Relaxed point defects in YTeSeTl (P63mc)

Each is one defect in a periodic cell, named by the atoms that it adds and removes. Nearby atoms may have rearranged, and its site needn't be the most stable one. Unless it was free, the lattice is the bulk crystal's, which may come from another functional.

One interstitial H atom (HSe14Te14Tl14Y14, charge +1), loosely relaxed in r2SCAN+rVV10:
57
Lattice="8.5177 7.3766 0 -2.1294 11.0648 0 0 0 15.935" pbc="T T T"
Y 0.01 7.35 0.006
Y 4.248 7.376 0.014
Y 2.11 11.057 0.01
Y 4.262 14.735 0.028
Te 6.418 6.167 1.847
Te -0.038 9.853 1.846
Te -0.007 2.654 1.935
Te 2.114 6.108 1.861
Te 4.251 9.832 1.858
Te 2.109 13.531 1.862
Te 6.408 13.467 1.855
H 0.063 0.941 2.048
Tl 2.11 8.599 4.138
Tl 4.274 4.921 4.155
Tl 4.264 12.293 4.152
Tl 6.381 15.96 4.167
Tl 6.317 8.603 4.312
Tl 0.072 12.287 4.326
Tl 0.005 5.035 4.407
Se -0.002 2.468 6.472
Se 2.137 6.156 6.491
Se 6.388 6.154 6.48
Se -0.004 9.836 6.477
Se 4.256 9.834 6.478
Se 2.126 13.526 6.482
Se 6.382 13.53 6.501
Y 2.134 3.689 7.985
Y 0.006 7.379 7.988
Y 4.266 7.378 7.983
Y -2.128 11.06 7.977
Y 2.126 11.06 7.978
Y 6.384 11.064 7.987
Y 4.254 14.757 7.982
Te 0.007 4.915 9.831
Te 4.261 4.92 9.835
Te 2.135 8.603 9.836
Te 6.393 8.606 9.83
Te -0.003 12.289 9.827
Te 4.256 12.294 9.832
Te 6.393 15.981 9.835
Tl 0 2.462 12.121
Tl 2.123 6.147 12.134
Tl 6.39 6.146 12.101
Tl 0.015 9.83 12.115
Tl 4.248 9.824 12.123
Tl 2.118 13.523 12.105
Tl 6.392 13.497 12.104
Se 4.309 4.926 14.433
Se 4.218 12.301 14.427
Se 6.394 15.918 14.416
Se 0 4.884 14.462
Se 2.128 8.595 14.46
Se 6.395 8.599 14.457
Se -0.015 12.294 14.456
Y 6.382 18.337 15.801
Y 2.208 3.713 15.86
Y 6.3 11.081 15.855

One interstitial H atom (HSe14Te14Tl14Y14, charge -1), loosely relaxed in r2SCAN+rVV10:
57
Lattice="8.5177 7.3766 0 -2.1294 11.0648 0 0 0 15.935" pbc="T T T"
Y 2.123 3.69 0.011
Y 0 7.382 0.001
Y 4.257 7.38 0.005
Y -2.125 11.067 0.01
Y 2.128 11.075 0.005
Y 6.387 11.068 0.001
Y 4.252 14.756 -0.001
Te 4.251 9.843 1.848
Te 6.385 13.53 1.845
Te -0.012 2.462 1.886
Te 2.126 6.148 1.853
Te 6.389 6.156 1.852
Te 0.004 9.835 1.883
Te 2.127 13.534 1.883
Tl -0.001 4.973 4.188
Tl 4.296 4.976 4.204
Tl 2.16 8.55 4.204
Tl 6.312 8.61 4.203
Tl 0.002 12.295 4.169
Tl 4.307 12.268 4.193
Tl 6.344 15.958 4.19
Se -0.176 2.551 6.38
Se 0 9.638 6.383
Se 2.301 13.623 6.386
Se 2.151 6.04 6.498
Se 6.468 6.22 6.503
Se 4.147 9.869 6.498
Se 6.388 13.525 6.488
H 0.005 12.299 7.354
Y 2.129 3.415 7.889
Y 4.258 7.376 7.943
Y -1.888 11.21 7.887
Y 1.896 11.197 7.897
Y 0.036 7.294 7.983
Y 6.299 11.073 7.975
Y 4.315 14.827 7.981
Te 0.014 4.833 9.796
Te 4.226 4.895 9.779
Te 2.131 8.647 9.78
Te 6.424 8.579 9.771
Te 4.186 12.316 9.801
Te 6.453 16.038 9.8
Te 0.003 12.296 10.14
Tl 6.381 6.123 12.045
Tl 2.109 6.164 12.045
Tl 4.284 9.828 12.047
Tl 6.389 13.52 12.017
Tl -0.089 2.479 12.18
Tl 0.026 9.757 12.189
Tl 2.185 13.585 12.176
Se 0.004 4.924 14.458
Se 4.253 4.924 14.463
Se 2.144 8.607 14.462
Se 6.389 8.593 14.465
Se 0.001 12.295 14.459
Se 4.269 12.287 14.452
Se 6.385 15.979 14.456

One interstitial H atom (HSe14Te14Tl14Y14, atomic moments summing to 0.6 μB), loosely relaxed in r2SCAN+rVV10:
57
Lattice="8.5177 7.3766 0 -2.1294 11.0648 0 0 0 15.935" pbc="T T T"
Y -0.011 7.388 0.001
Y 4.25 7.384 0.002
Y 8.511 7.385 0.012
Y 2.122 11.068 0.002
Y 4.254 14.764 0.013
Te -0.01 2.598 1.893
Te 2.117 6.142 1.854
Te 6.342 6.138 1.864
Te 0.05 9.804 1.867
Te 4.262 9.846 1.857
Te 2.114 13.527 1.862
Te 6.38 13.523 1.862
H 0.137 0.522 2.049
Tl 4.247 4.917 4.148
Tl 2.15 8.594 4.142
Tl 6.382 16 4.135
Tl 6.365 8.611 4.205
Tl 0.027 12.291 4.228
Tl 4.258 12.3 4.154
Tl 0 4.997 4.261
Se -0.002 2.47 6.478
Se 2.128 6.153 6.491
Se 6.385 6.158 6.478
Se -0.001 9.842 6.48
Se 4.262 9.84 6.482
Se 2.12 13.526 6.481
Se 6.385 13.534 6.485
Y 0 0.001 7.973
Y 2.129 3.691 7.982
Y 0 7.382 7.979
Y 4.261 7.381 7.976
Y 2.131 11.064 7.976
Y 6.387 11.07 7.979
Y 4.257 14.76 7.971
Te 0 4.921 9.834
Te 4.262 4.923 9.831
Te 2.128 8.608 9.834
Te 6.39 8.608 9.832
Te -0.002 12.295 9.832
Te 4.26 12.299 9.828
Te 6.389 15.989 9.829
Tl -0.004 2.463 12.149
Tl 2.128 6.15 12.143
Tl 4.251 9.844 12.141
Tl 2.131 13.53 12.145
Tl 6.384 13.528 12.149
Tl 6.389 6.149 12.153
Tl -0.007 9.837 12.153
Se -0.001 4.915 14.444
Se 4.266 4.922 14.443
Se 2.126 8.605 14.444
Se 6.375 8.613 14.435
Se 0.007 12.3 14.441
Se 4.254 12.305 14.448
Se 6.383 15.972 14.448
Y 2.137 3.698 15.915
Y 6.37 11.071 15.915
